Relaxed structures from a DFT study of the gas-phase ligand exchange ScCp2Cl + BH3 → ScHCp2 + BH2Cl

They can include metastable forms and fragments. Learned potentials proposed many of the starting structures.

An intermediate (1 B, 10 C, 1 Cl, 13 H and 1 Sc atoms, singlet), relaxed in ωB97X-D3(BJ):
26
pbc="F F F"
Sc -0.211 -0.026 0.008
C 1.006 -1.836 1.091
H 1.307 -1.728 2.133
C 1.765 -1.441 -0.041
H 2.754 -0.982 -0.022
C 1.016 -1.764 -1.202
H 1.314 -1.577 -2.234
C -0.207 -2.341 -0.789
H -1.014 -2.663 -1.446
C -0.217 -2.381 0.629
H -1.027 -2.762 1.253
C 0.802 2.159 0.396
H 1.498 2.555 -0.345
C -0.604 2.352 0.399
H -1.177 2.9 -0.349
C -1.136 1.662 1.513
H -2.192 1.599 1.777
C -0.064 1.029 2.193
H -0.146 0.42 3.094
C 1.136 1.348 1.506
H 2.138 1.016 1.779
Cl -2.491 -0.047 -1.014
B -1.263 0.546 -2.428
H -0.146 0.656 -1.871
H -1.219 -0.328 -3.25
H -1.622 1.636 -2.78

The reactants' complex (1 B, 10 C, 1 Cl, 13 H and 1 Sc atoms, singlet), relaxed in ωB97X-D3(BJ):
26
pbc="F F F"
Sc -0.183 0.271 -0.569
C 1.501 -1.625 -0.265
H 2.563 -1.397 -0.359
C 0.639 -2.061 -1.351
H 0.937 -2.159 -2.395
C -0.623 -2.271 -0.848
H -1.505 -2.562 -1.418
C -0.641 -1.903 0.573
H -1.126 -2.597 1.274
C 0.751 -1.561 0.888
H 1.106 -1.282 1.88
C -0.06 2.701 -0.672
H -0.686 3.203 -1.408
C -0.428 2.374 0.653
H -1.383 2.595 1.129
C 0.65 1.669 1.249
H 0.665 1.273 2.264
C 1.691 1.578 0.292
H 2.661 1.104 0.444
C 1.249 2.205 -0.899
H 1.804 2.28 -1.835
Cl -0.987 0.434 -2.776
B -1.934 -0.762 0.995
H -1.973 0.198 0.194
H -2.977 -1.345 0.849
H -1.712 -0.36 2.112
